Relaxed structures from a DFT study of an adlayer of CH on Pt(111)

They can include metastable forms and reference structures, such as a clean host or a free molecule. Learned potentials proposed many of the starting structures, and made any amorphous part.

A slab (CHPt76), relaxed in rev-vdW-DF2 with the first 38 atoms held:
78
Lattice="12.1874 0 0 -6.0937 10.5546 0 0 0 22.5" pbc="T T F"
Pt 0 0 6
Pt 4.811 0.555 6
Pt 9.622 1.111 6
Pt 2.245 1.667 6
Pt 7.056 2.222 6
Pt -0.321 2.777 6
Pt 4.49 3.333 6
Pt 9.301 3.889 6
Pt 1.924 4.444 6
Pt 6.735 5 6
Pt -0.641 5.555 6
Pt 4.169 6.111 6
Pt -3.207 6.666 6
Pt 1.604 7.222 6
Pt 6.414 7.777 6
Pt -0.962 8.333 6
Pt 3.849 8.888 6
Pt -3.528 9.444 6
Pt 1.283 9.999 6
Pt 3.207 0.37 8.283
Pt 8.018 0.926 8.283
Pt 0.641 1.481 8.283
Pt 5.452 2.037 8.283
Pt 10.263 2.592 8.283
Pt 2.886 3.148 8.283
Pt 7.697 3.703 8.283
Pt 0.321 4.259 8.283
Pt 5.132 4.814 8.283
Pt -2.245 5.37 8.283
Pt 2.566 5.925 8.283
Pt 7.377 6.481 8.283
Pt 0 7.036 8.283
Pt 4.811 7.592 8.283
Pt -2.566 8.147 8.283
Pt 2.245 8.703 8.283
Pt -5.132 9.258 8.283
Pt -0.321 9.814 8.283
Pt 4.49 10.369 8.283
Pt 6.414 0.742 10.539
Pt 11.236 1.283 10.534
Pt 3.853 1.844 10.539
Pt 8.666 2.417 10.536
Pt 1.292 2.945 10.539
Pt 6.105 3.529 10.54
Pt -1.276 4.069 10.538
Pt 3.529 4.627 10.534
Pt 0.96 5.736 10.537
Pt 5.777 6.298 10.539
Pt 3.195 7.405 10.539
Pt 5.453 9.067 10.538
Pt 2.875 10.179 10.534
Pt 1.623 0.155 10.565
Pt 8.358 5.211 10.565
Pt -1.605 6.855 10.579
Pt -4.158 7.96 10.577
Pt 0.613 8.513 10.565
Pt -1.925 9.618 10.578
Pt -0.001 0.003 12.837
Pt 4.841 0.612 12.832
Pt 9.629 1.113 12.819
Pt 2.254 1.672 12.838
Pt 7.074 2.235 12.829
Pt -0.311 2.765 12.833
Pt 4.494 3.352 12.828
Pt 9.314 3.889 12.833
Pt 1.94 4.444 12.83
Pt 6.744 5.009 12.836
Pt -0.601 5.51 12.833
Pt 4.166 6.108 12.826
Pt 1.608 7.221 12.837
Pt 6.365 7.778 12.832
Pt 3.841 8.899 12.83
Pt 1.293 10.006 12.835
Pt -3.219 6.621 12.979
Pt -0.902 8.344 12.977
Pt -3.555 9.493 12.976
C -2.559 8.156 14.06
H -2.559 8.156 15.162

A slab (CHPt76), relaxed in rev-vdW-DF2 with the first 38 atoms held:
78
Lattice="12.1874 0 0 -6.0937 10.5546 0 0 0 22.5" pbc="T T F"
Pt 0 0 6
Pt 4.811 0.555 6
Pt 9.622 1.111 6
Pt 2.245 1.667 6
Pt 7.056 2.222 6
Pt -0.321 2.777 6
Pt 4.49 3.333 6
Pt 9.301 3.889 6
Pt 1.924 4.444 6
Pt 6.735 5 6
Pt -0.641 5.555 6
Pt 4.169 6.111 6
Pt -3.207 6.666 6
Pt 1.604 7.222 6
Pt 6.414 7.777 6
Pt -0.962 8.333 6
Pt 3.849 8.888 6
Pt -3.528 9.444 6
Pt 1.283 9.999 6
Pt 3.207 0.37 8.283
Pt 8.018 0.926 8.283
Pt 0.641 1.481 8.283
Pt 5.452 2.037 8.283
Pt 10.263 2.592 8.283
Pt 2.886 3.148 8.283
Pt 7.697 3.703 8.283
Pt 0.321 4.259 8.283
Pt 5.132 4.814 8.283
Pt -2.245 5.37 8.283
Pt 2.566 5.925 8.283
Pt 7.377 6.481 8.283
Pt 0 7.036 8.283
Pt 4.811 7.592 8.283
Pt -2.566 8.147 8.283
Pt 2.245 8.703 8.283
Pt -5.132 9.258 8.283
Pt -0.321 9.814 8.283
Pt 4.49 10.369 8.283
Pt 1.608 0.186 10.532
Pt 6.414 0.741 10.541
Pt 11.231 1.299 10.541
Pt 8.655 2.406 10.54
Pt -1.277 4.072 10.541
Pt 8.339 5.181 10.532
Pt -1.595 6.846 10.538
Pt -4.171 7.957 10.539
Pt 0.646 8.512 10.531
Pt 5.452 9.069 10.542
Pt -1.921 9.631 10.54
Pt 2.89 10.179 10.539
Pt 3.855 1.864 10.565
Pt 1.294 2.973 10.565
Pt 6.082 3.517 10.565
Pt 3.53 4.627 10.569
Pt 0.976 5.726 10.564
Pt 5.761 6.289 10.563
Pt 3.215 7.392 10.563
Pt -0.001 0.001 12.829
Pt 4.819 0.552 12.843
Pt 9.627 1.12 12.828
Pt 2.232 1.624 12.828
Pt 7.074 2.225 12.845
Pt -0.322 2.779 12.843
Pt 9.319 3.89 12.834
Pt 6.795 5.009 12.828
Pt -0.641 5.566 12.844
Pt -3.194 6.68 12.83
Pt 1.578 7.271 12.83
Pt 6.428 7.786 12.84
Pt -0.963 8.337 12.834
Pt 3.849 8.908 12.841
Pt -3.514 9.438 12.83
Pt 1.287 10.018 12.833
Pt 4.527 3.3 12.965
Pt 1.883 4.443 12.966
Pt 4.196 6.168 12.964
C 3.538 4.639 14.052
H 3.538 4.639 15.152

A slab (C3H3Pt76), relaxed in rev-vdW-DF2 with the first 38 atoms held:
82
Lattice="12.1874 0 0 -6.0937 10.5546 0 0 0 22.5" pbc="T T F"
Pt 0 0 6
Pt 4.811 0.555 6
Pt 9.622 1.111 6
Pt 2.245 1.667 6
Pt 7.056 2.222 6
Pt -0.321 2.777 6
Pt 4.49 3.333 6
Pt 9.301 3.889 6
Pt 1.924 4.444 6
Pt 6.735 5 6
Pt -0.641 5.555 6
Pt 4.169 6.111 6
Pt -3.207 6.666 6
Pt 1.604 7.222 6
Pt 6.414 7.777 6
Pt -0.962 8.333 6
Pt 3.849 8.888 6
Pt -3.528 9.444 6
Pt 1.283 9.999 6
Pt 3.207 0.37 8.283
Pt 8.018 0.926 8.283
Pt 0.641 1.481 8.283
Pt 5.452 2.037 8.283
Pt 10.263 2.592 8.283
Pt 2.886 3.148 8.283
Pt 7.697 3.703 8.283
Pt 0.321 4.259 8.283
Pt 5.132 4.814 8.283
Pt -2.245 5.37 8.283
Pt 2.566 5.925 8.283
Pt 7.377 6.481 8.283
Pt 0 7.036 8.283
Pt 4.811 7.592 8.283
Pt -2.566 8.147 8.283
Pt 2.245 8.703 8.283
Pt -5.132 9.258 8.283
Pt -0.321 9.814 8.283
Pt 4.49 10.369 8.283
Pt -1.29 4.067 10.53
Pt 0.972 5.721 10.549
Pt 3.215 7.397 10.529
Pt 0.651 8.531 10.549
Pt -1.922 9.632 10.529
Pt 1.61 0.212 10.557
Pt 6.421 0.75 10.566
Pt 11.199 1.278 10.557
Pt 3.855 1.865 10.57
Pt 8.647 2.4 10.569
Pt 1.281 2.958 10.561
Pt 6.095 3.514 10.597
Pt 3.537 4.617 10.565
Pt 8.327 5.179 10.565
Pt 5.786 6.282 10.567
Pt -1.619 6.848 10.55
Pt -4.168 7.961 10.565
Pt 5.48 9.053 10.556
Pt 2.889 10.179 10.561
Pt 0.003 0.002 12.835
Pt 4.806 0.514 12.824
Pt -0.358 2.769 12.824
Pt 9.346 3.9 12.826
Pt -0.635 5.56 12.824
Pt 4.145 6.139 12.825
Pt 1.602 7.224 12.819
Pt -0.954 8.329 12.825
Pt 3.879 8.854 12.823
Pt -3.506 9.483 12.82
Pt 9.671 1.094 12.972
Pt 2.217 1.637 12.973
Pt 7.038 2.255 12.963
Pt 4.532 3.34 12.968
Pt 1.887 4.48 12.955
Pt 6.725 4.969 12.965
Pt -3.15 6.683 12.961
Pt 6.409 7.826 12.972
Pt 1.281 9.947 12.961
C 8.019 0.919 14.067
C 2.88 3.16 14.067
C 7.393 6.49 14.068
H 8.023 0.9 15.167
H 2.86 3.166 15.168
H 7.406 6.502 15.168

A slab (C3H3Pt76), relaxed in rev-vdW-DF2 with the first 38 atoms held:
82
Lattice="12.1874 0 0 -6.0937 10.5546 0 0 0 22.5" pbc="T T F"
Pt 0 0 6
Pt 4.811 0.555 6
Pt 9.622 1.111 6
Pt 2.245 1.667 6
Pt 7.056 2.222 6
Pt -0.321 2.777 6
Pt 4.49 3.333 6
Pt 9.301 3.889 6
Pt 1.924 4.444 6
Pt 6.735 5 6
Pt -0.641 5.555 6
Pt 4.169 6.111 6
Pt -3.207 6.666 6
Pt 1.604 7.222 6
Pt 6.414 7.777 6
Pt -0.962 8.333 6
Pt 3.849 8.888 6
Pt -3.528 9.444 6
Pt 1.283 9.999 6
Pt 3.207 0.37 8.283
Pt 8.018 0.926 8.283
Pt 0.641 1.481 8.283
Pt 5.452 2.037 8.283
Pt 10.263 2.592 8.283
Pt 2.886 3.148 8.283
Pt 7.697 3.703 8.283
Pt 0.321 4.259 8.283
Pt 5.132 4.814 8.283
Pt -2.245 5.37 8.283
Pt 2.566 5.925 8.283
Pt 7.377 6.481 8.283
Pt 0 7.036 8.283
Pt 4.811 7.592 8.283
Pt -2.566 8.147 8.283
Pt 2.245 8.703 8.283
Pt -5.132 9.258 8.283
Pt -0.321 9.814 8.283
Pt 4.49 10.369 8.283
Pt 6.387 0.724 10.548
Pt 8.655 2.389 10.525
Pt 6.084 3.517 10.53
Pt 8.338 5.184 10.527
Pt 0.64 8.505 10.529
Pt 1.616 0.187 10.572
Pt 11.248 1.319 10.557
Pt 3.844 1.851 10.57
Pt 1.311 2.954 10.592
Pt -1.261 4.061 10.561
Pt 3.519 4.655 10.578
Pt 0.97 5.72 10.57
Pt 5.77 6.311 10.564
Pt -1.594 6.816 10.553
Pt 3.215 7.41 10.566
Pt -4.18 7.976 10.575
Pt 5.456 9.083 10.568
Pt -1.936 9.612 10.56
Pt 2.901 10.169 10.554
Pt 12.165 0.034 12.826
Pt 9.617 1.124 12.83
Pt 7.053 2.204 12.823
Pt 4.524 3.381 12.822
Pt 9.265 3.873 12.809
Pt 6.771 4.965 12.822
Pt -3.212 6.654 12.822
Pt 1.59 7.255 12.825
Pt -0.936 8.291 12.822
Pt 1.279 10.004 12.826
Pt 4.872 0.55 12.955
Pt 2.258 1.675 12.973
Pt -0.34 2.744 12.972
Pt 1.982 4.451 12.973
Pt -0.683 5.58 12.97
Pt 4.173 6.086 12.971
Pt 6.461 7.778 12.967
Pt 3.814 8.944 12.966
Pt -3.526 9.384 12.969
C 3.238 0.344 14.07
C 0.326 4.271 14.068
C 4.807 7.624 14.069
H 3.248 0.349 15.171
H 0.32 4.27 15.168
H 4.801 7.635 15.169

A slab (C3H3Pt76), relaxed in rev-vdW-DF2 with the first 38 atoms held:
82
Lattice="12.1874 0 0 -6.0937 10.5546 0 0 0 22.5" pbc="T T F"
Pt 0 0 6
Pt 4.811 0.555 6
Pt 9.622 1.111 6
Pt 2.245 1.667 6
Pt 7.056 2.222 6
Pt -0.321 2.777 6
Pt 4.49 3.333 6
Pt 9.301 3.889 6
Pt 1.924 4.444 6
Pt 6.735 5 6
Pt -0.641 5.555 6
Pt 4.169 6.111 6
Pt -3.207 6.666 6
Pt 1.604 7.222 6
Pt 6.414 7.777 6
Pt -0.962 8.333 6
Pt 3.849 8.888 6
Pt -3.528 9.444 6
Pt 1.283 9.999 6
Pt 3.207 0.37 8.283
Pt 8.018 0.926 8.283
Pt 0.641 1.481 8.283
Pt 5.452 2.037 8.283
Pt 10.263 2.592 8.283
Pt 2.886 3.148 8.283
Pt 7.697 3.703 8.283
Pt 0.321 4.259 8.283
Pt 5.132 4.814 8.283
Pt -2.245 5.37 8.283
Pt 2.566 5.925 8.283
Pt 7.377 6.481 8.283
Pt 0 7.036 8.283
Pt 4.811 7.592 8.283
Pt -2.566 8.147 8.283
Pt 2.245 8.703 8.283
Pt -5.132 9.258 8.283
Pt -0.321 9.814 8.283
Pt 4.49 10.369 8.283
Pt 6.42 0.743 10.528
Pt 3.852 1.847 10.525
Pt 1.284 2.962 10.526
Pt 6.12 3.535 10.55
Pt 3.531 4.64 10.528
Pt 1.58 0.164 10.552
Pt 11.232 1.28 10.564
Pt 8.693 2.388 10.556
Pt -1.265 4.1 10.555
Pt 8.344 5.18 10.569
Pt 0.956 5.759 10.567
Pt 5.774 6.295 10.569
Pt -1.625 6.85 10.59
Pt 3.186 7.428 10.579
Pt -4.179 7.946 10.574
Pt 0.627 8.511 10.565
Pt 5.451 9.044 10.587
Pt -1.924 9.604 10.552
Pt 2.901 10.176 10.563
Pt 4.815 0.574 12.823
Pt 2.252 1.67 12.821
Pt 7.056 2.225 12.825
Pt -0.283 2.811 12.82
Pt 4.498 3.332 12.816
Pt 9.338 3.847 12.826
Pt 1.957 4.397 12.822
Pt 4.116 6.098 12.821
Pt -3.504 9.503 12.83
Pt 1.257 10.04 12.814
Pt 0.056 0.007 12.966
Pt 9.601 1.147 12.968
Pt 6.708 4.932 12.965
Pt -0.651 5.516 12.973
Pt -3.193 6.657 12.967
Pt 1.639 7.23 12.972
Pt 6.407 7.782 12.97
Pt -1.003 8.384 12.967
Pt 3.836 8.845 12.97
C 7.363 6.44 14.075
C -0.01 7.054 14.066
C 4.495 10.378 14.063
H 7.363 6.436 15.175
H -0.022 7.056 15.166
H 4.502 10.382 15.163

A slab (C3H3Pt76), relaxed in rev-vdW-DF2 with the first 38 atoms held:
82
Lattice="12.1874 0 0 -6.0937 10.5546 0 0 0 22.5" pbc="T T F"
Pt 0 0 6
Pt 4.811 0.555 6
Pt 9.622 1.111 6
Pt 2.245 1.667 6
Pt 7.056 2.222 6
Pt -0.321 2.777 6
Pt 4.49 3.333 6
Pt 9.301 3.889 6
Pt 1.924 4.444 6
Pt 6.735 5 6
Pt -0.641 5.555 6
Pt 4.169 6.111 6
Pt -3.207 6.666 6
Pt 1.604 7.222 6
Pt 6.414 7.777 6
Pt -0.962 8.333 6
Pt 3.849 8.888 6
Pt -3.528 9.444 6
Pt 1.283 9.999 6
Pt 3.207 0.37 8.283
Pt 8.018 0.926 8.283
Pt 0.641 1.481 8.283
Pt 5.452 2.037 8.283
Pt 10.263 2.592 8.283
Pt 2.886 3.148 8.283
Pt 7.697 3.703 8.283
Pt 0.321 4.259 8.283
Pt 5.132 4.814 8.283
Pt -2.245 5.37 8.283
Pt 2.566 5.925 8.283
Pt 7.377 6.481 8.283
Pt 0 7.036 8.283
Pt 4.811 7.592 8.283
Pt -2.566 8.147 8.283
Pt 2.245 8.703 8.283
Pt -5.132 9.258 8.283
Pt -0.321 9.814 8.283
Pt 4.49 10.369 8.283
Pt 1.596 0.174 10.532
Pt 3.852 1.823 10.545
Pt 3.53 4.62 10.549
Pt 0.968 5.741 10.531
Pt 5.782 6.283 10.548
Pt -1.584 6.878 10.547
Pt 6.414 0.741 10.571
Pt 11.209 1.294 10.565
Pt 8.664 2.412 10.571
Pt 1.258 2.952 10.554
Pt 6.102 3.524 10.554
Pt -1.288 4.077 10.567
Pt 8.352 5.168 10.582
Pt 3.218 7.398 10.552
Pt -4.177 7.944 10.555
Pt 0.655 8.533 10.569
Pt 5.449 9.057 10.553
Pt -1.917 9.625 10.567
Pt 2.871 10.208 10.57
Pt 2.229 1.661 12.827
Pt 7.03 2.254 12.832
Pt 4.457 3.293 12.818
Pt 1.919 4.43 12.834
Pt -0.601 5.597 12.823
Pt -3.154 6.674 12.819
Pt 1.64 7.185 12.834
Pt 3.822 8.922 12.812
Pt -3.563 9.437 12.831
Pt -6.074 10.528 12.831
Pt 4.134 6.095 12.943
Pt 4.765 0.586 12.965
Pt 9.615 1.078 12.976
Pt -0.275 2.781 12.963
Pt 9.295 3.94 12.977
Pt 6.754 4.969 12.95
Pt 6.427 7.806 12.95
Pt -0.969 8.306 12.972
Pt 1.327 10.004 12.976
C 10.273 2.602 14.073
C 5.769 6.295 14.055
C -0.325 9.832 14.07
H 10.285 2.602 15.174
H 5.764 6.298 15.155
H -0.334 9.834 15.171

A slab (C6H6Pt76), relaxed in rev-vdW-DF2 with the first 38 atoms held:
88
Lattice="12.1874 0 0 -6.0937 10.5546 0 0 0 22.5" pbc="T T F"
Pt 0 0 6
Pt 4.811 0.555 6
Pt 9.622 1.111 6
Pt 2.245 1.667 6
Pt 7.056 2.222 6
Pt -0.321 2.777 6
Pt 4.49 3.333 6
Pt 9.301 3.889 6
Pt 1.924 4.444 6
Pt 6.735 5 6
Pt -0.641 5.555 6
Pt 4.169 6.111 6
Pt -3.207 6.666 6
Pt 1.604 7.222 6
Pt 6.414 7.777 6
Pt -0.962 8.333 6
Pt 3.849 8.888 6
Pt -3.528 9.444 6
Pt 1.283 9.999 6
Pt 3.207 0.37 8.283
Pt 8.018 0.926 8.283
Pt 0.641 1.481 8.283
Pt 5.452 2.037 8.283
Pt 10.263 2.592 8.283
Pt 2.886 3.148 8.283
Pt 7.697 3.703 8.283
Pt 0.321 4.259 8.283
Pt 5.132 4.814 8.283
Pt -2.245 5.37 8.283
Pt 2.566 5.925 8.283
Pt 7.377 6.481 8.283
Pt 0 7.036 8.283
Pt 4.811 7.592 8.283
Pt -2.566 8.147 8.283
Pt 2.245 8.703 8.283
Pt -5.132 9.258 8.283
Pt -0.321 9.814 8.283
Pt 4.49 10.369 8.283
Pt -1.287 4.073 10.544
Pt 3.209 7.395 10.541
Pt -1.915 9.627 10.542
Pt 1.617 0.197 10.569
Pt 6.415 0.746 10.567
Pt 11.207 1.292 10.57
Pt 3.858 1.854 10.574
Pt 8.652 2.407 10.573
Pt 1.27 2.957 10.557
Pt 6.095 3.514 10.605
Pt 3.538 4.623 10.565
Pt 8.334 5.173 10.564
Pt 0.963 5.73 10.589
Pt 5.777 6.282 10.572
Pt -1.606 6.848 10.591
Pt -4.162 7.97 10.558
Pt 0.647 8.515 10.587
Pt 5.462 9.051 10.572
Pt 2.894 10.168 10.559
Pt -6.089 10.553 12.83
Pt 4.818 0.553 12.923
Pt 9.654 1.065 12.947
Pt 2.204 1.661 12.95
Pt -0.341 2.729 12.947
Pt 9.305 3.888 12.922
Pt 1.922 4.444 12.927
Pt -0.62 5.574 12.947
Pt 4.176 6.101 12.922
Pt -3.195 6.666 12.928
Pt 1.582 7.221 12.94
Pt 6.44 7.819 12.95
Pt -0.947 8.304 12.946
Pt 3.902 8.883 12.945
Pt -3.549 9.485 12.94
Pt 1.289 9.988 12.93
Pt 7.046 2.254 12.969
Pt 4.535 3.325 12.965
Pt 6.72 4.966 12.969
C 8.026 0.928 14.078
C 2.897 3.143 14.078
C -1.272 4.073 14.076
C 7.378 6.479 14.079
C 3.208 7.403 14.072
C -1.922 9.618 14.072
H 8.035 0.899 15.178
H 2.865 3.152 15.177
H -1.292 4.054 15.175
H 7.398 6.502 15.178
H 3.233 7.39 15.172
H -1.929 9.642 15.172

A slab (C6H6Pt76), relaxed in rev-vdW-DF2 with the first 38 atoms held:
88
Lattice="12.1874 0 0 -6.0937 10.5546 0 0 0 22.5" pbc="T T F"
Pt 0 0 6
Pt 4.811 0.555 6
Pt 9.622 1.111 6
Pt 2.245 1.667 6
Pt 7.056 2.222 6
Pt -0.321 2.777 6
Pt 4.49 3.333 6
Pt 9.301 3.889 6
Pt 1.924 4.444 6
Pt 6.735 5 6
Pt -0.641 5.555 6
Pt 4.169 6.111 6
Pt -3.207 6.666 6
Pt 1.604 7.222 6
Pt 6.414 7.777 6
Pt -0.962 8.333 6
Pt 3.849 8.888 6
Pt -3.528 9.444 6
Pt 1.283 9.999 6
Pt 3.207 0.37 8.283
Pt 8.018 0.926 8.283
Pt 0.641 1.481 8.283
Pt 5.452 2.037 8.283
Pt 10.263 2.592 8.283
Pt 2.886 3.148 8.283
Pt 7.697 3.703 8.283
Pt 0.321 4.259 8.283
Pt 5.132 4.814 8.283
Pt -2.245 5.37 8.283
Pt 2.566 5.925 8.283
Pt 7.377 6.481 8.283
Pt 0 7.036 8.283
Pt 4.811 7.592 8.283
Pt -2.566 8.147 8.283
Pt 2.245 8.703 8.283
Pt -5.132 9.258 8.283
Pt -0.321 9.814 8.283
Pt 4.49 10.369 8.283
Pt 6.405 0.733 10.538
Pt -1.286 4.063 10.542
Pt -1.928 9.62 10.54
Pt 1.602 0.192 10.595
Pt 11.245 1.288 10.571
Pt 3.851 1.848 10.57
Pt 8.677 2.377 10.566
Pt 1.283 2.959 10.559
Pt 6.082 3.531 10.577
Pt 3.534 4.635 10.568
Pt 8.329 5.159 10.564
Pt 0.961 5.721 10.589
Pt 5.771 6.297 10.579
Pt -1.624 6.83 10.592
Pt 3.219 7.417 10.569
Pt -4.17 7.968 10.566
Pt 0.629 8.473 10.561
Pt 5.468 9.064 10.601
Pt 2.913 10.164 10.553
Pt 7.062 2.205 12.82
Pt 1.283 9.998 12.779
Pt 4.867 0.554 12.937
Pt 9.581 1.105 12.946
Pt -0.323 2.772 12.927
Pt 9.271 3.841 12.941
Pt 1.922 4.442 12.935
Pt -0.645 5.56 12.945
Pt 4.169 6.083 12.922
Pt -3.206 6.646 12.928
Pt 1.555 7.205 12.93
Pt 6.438 7.798 12.947
Pt -0.958 8.291 12.941
Pt -3.525 9.486 12.94
Pt 0.043 0.018 12.958
Pt 2.234 1.662 12.952
Pt 4.546 3.304 12.966
Pt 6.719 4.934 12.976
Pt 3.851 8.86 13.065
C 2.91 3.15 14.083
C -1.303 4.066 14.078
C 7.365 6.453 14.078
C 3.144 7.3 14.116
C -1.895 9.625 14.075
C 4.522 10.44 14.118
H 2.894 3.168 15.183
H -1.309 4.037 15.178
H 7.383 6.47 15.178
H 3.13 7.217 15.212
H -1.894 9.645 15.175
H 4.529 10.501 15.215

A slab (C6H6Pt76), relaxed in rev-vdW-DF2 with the first 38 atoms held:
88
Lattice="12.1874 0 0 -6.0937 10.5546 0 0 0 22.5" pbc="T T F"
Pt 0 0 6
Pt 4.811 0.555 6
Pt 9.622 1.111 6
Pt 2.245 1.667 6
Pt 7.056 2.222 6
Pt -0.321 2.777 6
Pt 4.49 3.333 6
Pt 9.301 3.889 6
Pt 1.924 4.444 6
Pt 6.735 5 6
Pt -0.641 5.555 6
Pt 4.169 6.111 6
Pt -3.207 6.666 6
Pt 1.604 7.222 6
Pt 6.414 7.777 6
Pt -0.962 8.333 6
Pt 3.849 8.888 6
Pt -3.528 9.444 6
Pt 1.283 9.999 6
Pt 3.207 0.37 8.283
Pt 8.018 0.926 8.283
Pt 0.641 1.481 8.283
Pt 5.452 2.037 8.283
Pt 10.263 2.592 8.283
Pt 2.886 3.148 8.283
Pt 7.697 3.703 8.283
Pt 0.321 4.259 8.283
Pt 5.132 4.814 8.283
Pt -2.245 5.37 8.283
Pt 2.566 5.925 8.283
Pt 7.377 6.481 8.283
Pt 0 7.036 8.283
Pt 4.811 7.592 8.283
Pt -2.566 8.147 8.283
Pt 2.245 8.703 8.283
Pt -5.132 9.258 8.283
Pt -0.321 9.814 8.283
Pt 4.49 10.369 8.283
Pt 6.406 0.735 10.549
Pt 6.063 3.52 10.541
Pt 8.348 5.187 10.546
Pt 3.205 7.409 10.538
Pt 1.603 0.178 10.596
Pt 11.236 1.268 10.568
Pt 3.849 1.831 10.574
Pt 8.674 2.418 10.564
Pt 1.283 2.944 10.567
Pt -1.266 4.068 10.571
Pt 3.527 4.635 10.573
Pt 0.963 5.719 10.596
Pt 5.77 6.326 10.566
Pt -1.579 6.859 10.578
Pt -4.153 7.946 10.566
Pt 0.65 8.504 10.574
Pt 5.458 9.084 10.593
Pt -1.936 9.616 10.579
Pt 2.872 10.196 10.585
Pt 7.048 2.276 12.819
Pt 6.703 4.983 12.812
Pt 4.812 0.564 12.943
Pt 9.552 1.139 12.936
Pt 2.272 1.63 12.941
Pt -0.346 2.773 12.912
Pt 4.222 6.108 12.945
Pt -3.191 6.662 12.942
Pt 1.611 7.168 12.938
Pt 6.448 7.712 12.949
Pt 3.82 8.908 12.914
Pt -3.493 9.414 12.927
Pt 4.537 3.338 12.964
Pt 9.249 3.881 12.953
Pt 1.895 4.427 12.951
Pt -0.6 5.549 12.963
Pt -0.925 8.312 12.956
Pt 1.308 10.046 12.95
Pt 6.086 10.551 13.085
C 11.13 1.362 14.12
C 2.903 3.137 14.077
C -2.234 5.35 14.086
C 3.226 7.403 14.073
C -5.065 9.17 14.117
C -0.305 9.825 14.086
H 11.086 1.444 15.215
H 2.903 3.128 15.177
H -2.254 5.349 15.186
H 3.236 7.408 15.173
H -5.012 9.113 15.213
H -0.313 9.827 15.186

A slab (C6H6Pt76), relaxed in rev-vdW-DF2 with the first 38 atoms held:
88
Lattice="12.1874 0 0 -6.0937 10.5546 0 0 0 22.5" pbc="T T F"
Pt 0 0 6
Pt 4.811 0.555 6
Pt 9.622 1.111 6
Pt 2.245 1.667 6
Pt 7.056 2.222 6
Pt -0.321 2.777 6
Pt 4.49 3.333 6
Pt 9.301 3.889 6
Pt 1.924 4.444 6
Pt 6.735 5 6
Pt -0.641 5.555 6
Pt 4.169 6.111 6
Pt -3.207 6.666 6
Pt 1.604 7.222 6
Pt 6.414 7.777 6
Pt -0.962 8.333 6
Pt 3.849 8.888 6
Pt -3.528 9.444 6
Pt 1.283 9.999 6
Pt 3.207 0.37 8.283
Pt 8.018 0.926 8.283
Pt 0.641 1.481 8.283
Pt 5.452 2.037 8.283
Pt 10.263 2.592 8.283
Pt 2.886 3.148 8.283
Pt 7.697 3.703 8.283
Pt 0.321 4.259 8.283
Pt 5.132 4.814 8.283
Pt -2.245 5.37 8.283
Pt 2.566 5.925 8.283
Pt 7.377 6.481 8.283
Pt 0 7.036 8.283
Pt 4.811 7.592 8.283
Pt -2.566 8.147 8.283
Pt 2.245 8.703 8.283
Pt -5.132 9.258 8.283
Pt -0.321 9.814 8.283
Pt 4.49 10.369 8.283
Pt -1.281 4.073 10.543
Pt -4.18 7.982 10.55
Pt -1.919 9.624 10.54
Pt 1.612 0.202 10.57
Pt 6.408 0.739 10.57
Pt 11.209 1.301 10.575
Pt 3.848 1.85 10.572
Pt 8.653 2.401 10.573
Pt 1.276 2.964 10.563
Pt 6.082 3.494 10.6
Pt 3.549 4.637 10.589
Pt 8.325 5.155 10.55
Pt 0.983 5.727 10.591
Pt 5.774 6.282 10.559
Pt -1.568 6.85 10.556
Pt 3.217 7.388 10.559
Pt 0.658 8.518 10.589
Pt 5.447 9.064 10.569
Pt 2.891 10.174 10.555
Pt -3.197 6.667 12.761
Pt -6.093 10.553 12.837
Pt 4.799 0.532 12.926
Pt 9.303 3.909 12.929
Pt 1.942 4.455 12.943
Pt 6.776 4.949 12.915
Pt -0.613 5.574 12.942
Pt 1.574 7.223 12.926
Pt -0.955 8.299 12.943
Pt 3.878 8.898 12.94
Pt -3.573 9.453 12.943
Pt 1.276 9.989 12.934
Pt 9.659 1.072 12.952
Pt 2.19 1.65 12.951
Pt 7.053 2.239 12.969
Pt -0.344 2.738 12.957
Pt 4.522 3.294 12.964
Pt 6.464 7.81 12.95
Pt 4.205 6.115 13.067
C 8.031 0.919 14.085
C 2.886 3.12 14.083
C -1.277 4.09 14.082
C 5.953 6.291 14.109
C 3.135 7.486 14.114
C -1.946 9.59 14.076
H 8.041 0.894 15.184
H 2.869 3.127 15.183
H -1.284 4.077 15.182
H 6.005 6.305 15.207
H 3.125 7.544 15.212
H -1.943 9.61 15.175
